Relaxed surfaces of LiMgSbO4 (Imma)

Miller indices refer to the conventional cell with roughly a = 6.0 Å, b = 6.1 Å, c = 8.6 Å. A slab's termination, or an adsorbate's site, needn't be the most stable one. Unless it was free, the lattice is the bulk crystal's, which may come from another functional.

A (110) slab (12 Li, 12 Mg, 48 O and 12 Sb atoms), relaxed in r2SCAN:
84
Lattice="8.5919 0 0 0 8.5962 0 0 0 27.2053" pbc="T T F"
O 4.206 1.876 8.001
O 0.075 6.198 8.023
Li 2.584 6.166 7.965
O 0.223 2.434 8.239
O 6.662 4.415 8.234
O 4.454 6.687 8.202
O 2.354 8.533 8.244
Mg 2.195 2.022 8.278
Mg 6.547 6.409 8.271
Sb 4.267 0.025 8.393
O 2.097 4.287 8.372
Sb 8.553 4.324 8.385
O 6.32 8.516 8.387
Li 5.566 3.013 9.027
Li 1.082 7.476 9.326
O 2.181 2.319 10.308
O 6.5 6.643 10.311
Mg 0.116 2.127 10.38
O 0.243 4.257 10.372
Sb 2.295 4.253 10.375
O 2.39 6.208 10.386
Mg 4.465 6.391 10.397
O 4.515 8.534 10.378
Sb 6.568 8.586 10.377
O 0.015 0.018 10.493
O 6.653 1.92 10.451
O 4.323 4.285 10.495
Li 3.357 1.243 11.503
Li 7.654 5.539 11.497
O 6.721 0.005 12.424
O 0.074 1.918 12.449
O 2.424 4.309 12.412
O 4.38 6.205 12.441
Mg 6.601 2.131 12.522
Sb 4.464 4.271 12.531
Mg 2.32 6.44 12.493
Sb 0.164 8.584 12.537
O 4.545 2.342 12.638
O 6.506 4.257 12.636
O 0.264 6.652 12.604
O 2.208 8.564 12.634
Li 1.263 3.021 13.602
Li 5.565 7.319 13.603
O 6.564 2.354 14.601
O 4.62 4.266 14.571
O 2.283 6.64 14.568
O 0.322 8.555 14.569
Mg 4.508 2.142 14.712
Sb 6.664 4.286 14.668
Mg 0.227 6.429 14.683
Sb 2.364 8.569 14.674
O 4.404 0.011 14.793
O 2.448 1.907 14.765
O 0.107 4.303 14.782
O 6.753 6.216 14.757
Li 7.766 1.241 15.708
Li 3.471 5.541 15.702
O 6.813 4.316 16.712
O 2.505 8.583 16.711
O 4.438 1.91 16.819
Mg 2.362 2.093 16.808
O 2.313 4.236 16.827
Sb 0.259 4.288 16.829
O 0.175 6.218 16.754
Mg 6.712 6.425 16.826
Sb 4.533 8.552 16.831
O 6.585 8.555 16.834
O 0.327 2.345 16.894
O 4.647 6.618 16.897
Li 5.746 3.178 17.879
Li 1.261 7.311 18.178
Sb 6.867 0.026 18.82
O 0.508 4.218 18.818
Sb 2.561 4.323 18.812
O 4.731 8.585 18.833
Mg 0.281 2.111 18.935
Mg 4.632 6.32 18.927
O 0.166 0.117 18.972
O 2.374 2.389 19.003
O 4.474 4.235 18.961
O 6.605 6.732 18.966
Li 4.244 1.868 19.24
O 6.753 1.9 19.183
O 2.622 6.174 19.205

A (110) slab (6 Li, 6 Mg, 24 O and 6 Sb atoms), relaxed in r2SCAN with the first 14 atoms held:
42
Lattice="6.0769 0 0 -0.003 6.0769 0 0 0 26.2391" pbc="T T F"
Li 1.487 3.28 11.455
O 4.769 1.425 12.443
O 4.737 4.766 12.421
Sb 0.121 0.121 12.529
Mg 3.159 0.121 12.529
O 1.578 1.552 12.636
O 1.546 4.893 12.614
Li 4.828 3.038 13.603
O 0.238 0.212 14.569
O 2.974 0.242 14.591
Sb 1.669 1.67 14.676
Mg 1.668 4.709 14.676
O 0.364 3.098 14.762
O 3.1 3.128 14.784
Li 3.623 0.126 8.031
O 1.683 4.397 8
O 1.674 1.676 8.202
O 4.509 1.83 8.159
Mg 0.114 3.033 8.262
O 4.524 4.481 8.345
Sb 3 3.057 8.353
Li 1.534 6.076 9.317
O 3.359 0.001 10.316
O 3.234 3.167 10.327
O 5.965 3.197 10.263
Mg 4.673 1.613 10.442
Sb 4.666 4.632 10.408
O 6.057 0.022 10.454
Li 4.549 0.289 15.841
O 1.75 1.778 16.681
O 1.77 4.513 16.727
O 4.667 4.646 16.835
O 4.638 1.909 16.88
Mg 0.181 3.194 16.877
Sb 3.202 3.214 16.868
Li 1.778 6.004 18.228
O 3.389 3.347 18.829
Sb 4.813 4.888 18.848
O 0.043 0.192 18.947
Mg 4.787 1.703 18.958
O 5.978 3.364 18.964
O 3.491 0.124 19.2

A (101) slab (12 Li, 12 Mg, 48 O and 12 Sb atoms), relaxed in r2SCAN:
84
Lattice="6.0769 0 0 -0.1176 10.5926 0 0 0 29.1046" pbc="T T F"
Mg 3.009 7.075 7.4
Li 2.844 10.563 8.309
O 1.565 6.253 8.44
O 2.846 8.645 8.449
O 3.056 3.612 8.544
Li 5.952 5.248 8.463
O 4.294 6.196 8.474
O 1.391 0.826 8.584
O 4.576 0.89 8.556
O 5.949 3.449 8.6
O -0.043 8.813 8.551
Mg 1.469 2.618 9.512
Sb 6.065 0.024 9.556
Sb 4.54 2.626 9.556
Sb 1.399 7.964 9.647
Sb 2.983 5.25 9.664
Mg 4.485 7.961 9.683
O 5.98 1.709 10.703
O 3.108 1.99 10.714
O 1.633 4.42 10.743
O 2.891 7.032 10.664
O -0.004 7.186 10.73
O 4.673 9.679 10.725
O 4.397 4.403 10.768
O 1.332 9.607 10.756
Li 3.182 0.114 11.373
Li 0.038 5.327 11.442
Mg 2.97 3.5 12.073
Mg 5.968 8.834 12.09
Li 5.89 1.671 12.768
Li 2.801 6.966 12.847
O 4.278 2.646 13.443
O 1.544 2.681 13.435
O 2.85 5.083 13.447
O 1.187 7.938 13.442
O 4.529 7.977 13.429
O 5.84 10.381 13.443
O 3.07 0.018 13.451
O -0.035 5.311 13.465
Sb 4.409 9.692 14.549
Sb 2.977 1.741 14.552
Sb 1.426 4.382 14.555
Mg 4.462 4.384 14.55
Sb 5.956 7.037 14.552
Mg 1.373 9.69 14.554
O 5.87 8.763 15.64
O 1.675 0.836 15.661
O 4.41 0.801 15.67
O 2.884 3.463 15.654
O -0.004 3.693 15.661
O 1.307 6.097 15.676
O 4.649 6.136 15.663
O 2.985 8.991 15.658
Li 0.064 1.811 16.337
Li 3.034 7.108 16.258
Mg 5.945 5.24 17.014
Mg 2.865 10.574 17.032
Li 2.771 3.367 17.732
Li 5.798 8.747 17.662
O 4.504 4.467 18.349
O 1.439 9.671 18.337
O 2.845 1.491 18.391
O 6.05 1.773 18.402
O 1.162 4.396 18.379
O 5.839 6.888 18.375
O 2.945 7.042 18.441
O 4.203 9.654 18.361
Mg 1.351 6.113 19.422
Sb 2.853 8.824 19.441
Sb 1.413 0.855 19.549
Sb 5.965 3.457 19.548
Sb 4.437 6.11 19.458
Mg 4.484 0.863 19.592
O 0.004 0.033 20.505
O 1.377 2.592 20.548
O 4.563 2.656 20.52
O 5.879 5.261 20.554
O 1.542 7.878 20.631
Li 5.961 8.826 20.642
O 2.779 10.462 20.56
O 2.989 5.429 20.656
O 4.271 7.821 20.665
Li 2.992 3.511 20.796
Mg 2.827 6.999 21.704
